Relaxed crystal structures

Pt5Ag6 (C2/m), relaxed in r2SCAN:
{"group": "C2/m", "cell": {"a": 18.982, "b": 2.793, "c": 6.95, "beta": 104.02}, "sites": [["Pt", "2a", 0, 0, 0], ["Pt", "4i", 0.2705, 0, 0.173], ["Pt", "4i", 0.46, 0, 0.6521], ["Ag", "4i", 0.0929, 0, 0.718], ["Ag", "4i", 0.1817, 0, 0.4584], ["Ag", "4i", 0.3644, 0, 0.9091]]}

Ba3Pt2Sb3 (Cmcm), relaxed in r2SCAN:
{"group": "Cmcm", "cell": {"a": 4.575, "b": 12.555, "c": 17.718}, "sites": [["Ba", "4c", 0, 0.057, 0.25], ["Ba", "8f", 0, 0.3532, 0.0934], ["Pt", "8f", 0, 0.3579, 0.6261], ["Sb", "4c", 0, 0.767, 0.25], ["Sb", "8f", 0, 0.0841, 0.057]]}

Ba3Pt2Sb3 (P-62m), relaxed in r2SCAN:
{"group": "P-62m", "cell": {"a": 7.934, "c": 4.913}, "sites": [["Pt", "2c", "1/3", "2/3", 0], ["Sb", "3f", 0.3346, 0, 0], ["Ba", "3g", 0.6616, 0, 0.5]]}

BiPt2Te3 (P-3m1), relaxed in r2SCAN:
{"group": "P-3m1", "cell": {"a": 8.167, "c": 5.409}, "sites": [["Bi", "2d", "1/3", "2/3", 0.2903], ["Pt", "1a", 0, 0, 0], ["Pt", "3e", 0.5, 0, 0], ["Te", "6i", 0.1712, 0.8288, 0.7585]]}

LaPt3As (P4/nmm), relaxed in r2SCAN:
{"group": "P4/nmm", "origin": 2, "cell": {"a": 5.828, "c": 5.694}, "sites": [["La", "2a", 0.75, 0.25, 0], ["Pt", "2c", 0.25, 0.25, 0.1617], ["Pt", "4e", 0, 0, 0.5], ["As", "2c", 0.25, 0.25, 0.7415]]}

MgPt2Ga2 (Pmmn), relaxed in r2SCAN:
{"group": "Pmmn", "origin": 2, "cell": {"a": 4.028, "b": 4.299, "c": 9.66}, "sites": [["Mg", "2a", 0.25, 0.25, 0.186], ["Pt", "2b", 0.25, 0.75, 0.003], ["Pt", "2b", 0.25, 0.75, 0.3463], ["Ga", "2a", 0.25, 0.25, 0.4921], ["Ga", "2a", 0.25, 0.25, 0.8249]]}

MgPt2Ga2 (P-3m1), relaxed in r2SCAN:
{"group": "P-3m1", "cell": {"a": 4.36, "c": 5.123}, "sites": [["Mg", "1a", 0, 0, 0], ["Pt", "2d", "1/3", "2/3", 0.1736], ["Ga", "2d", "1/3", "2/3", 0.6572]]}

Ca3Pt4Al7 (C2/m), relaxed in r2SCAN:
{"group": "C2/m", "cell": {"a": 15.522, "b": 4.278, "c": 9.389, "beta": 124}, "sites": [["Ca", "2a", 0, 0, 0], ["Ca", "4i", 0.3053, 0, 0.3003], ["Pt", "4i", 0.1151, 0, 0.8347], ["Pt", "4i", 0.3386, 0, 0.7141], ["Al", "2c", 0, 0, 0.5], ["Al", "4i", 0.1558, 0, 0.4236], ["Al", "4i", 0.3171, 0, 0.9758], ["Al", "4i", 0.497, 0, 0.704]]}

Ca3Pt4Al7 (I4/mmm), relaxed in r2SCAN:
{"group": "I4/mmm", "cell": {"a": 4.236, "c": 29.791}, "sites": [["Ca", "2a", 0, 0, 0], ["Ca", "4e", 0, 0, 0.163], ["Pt", "4d", 0, 0.5, 0.25], ["Pt", "4e", 0, 0, 0.3765], ["Al", "2b", 0, 0, 0.5], ["Al", "8g", 0, 0.5, 0.0761], ["Al", "4e", 0, 0, 0.2945]]}

PtTe2 (P-3m1), relaxed in r2SCAN:
{"group": "P-3m1", "cell": {"a": 4.046, "c": 5.516}, "sites": [["Pt", "1a", 0, 0, 0], ["Te", "2d", "1/3", "2/3", 0.2477]]}
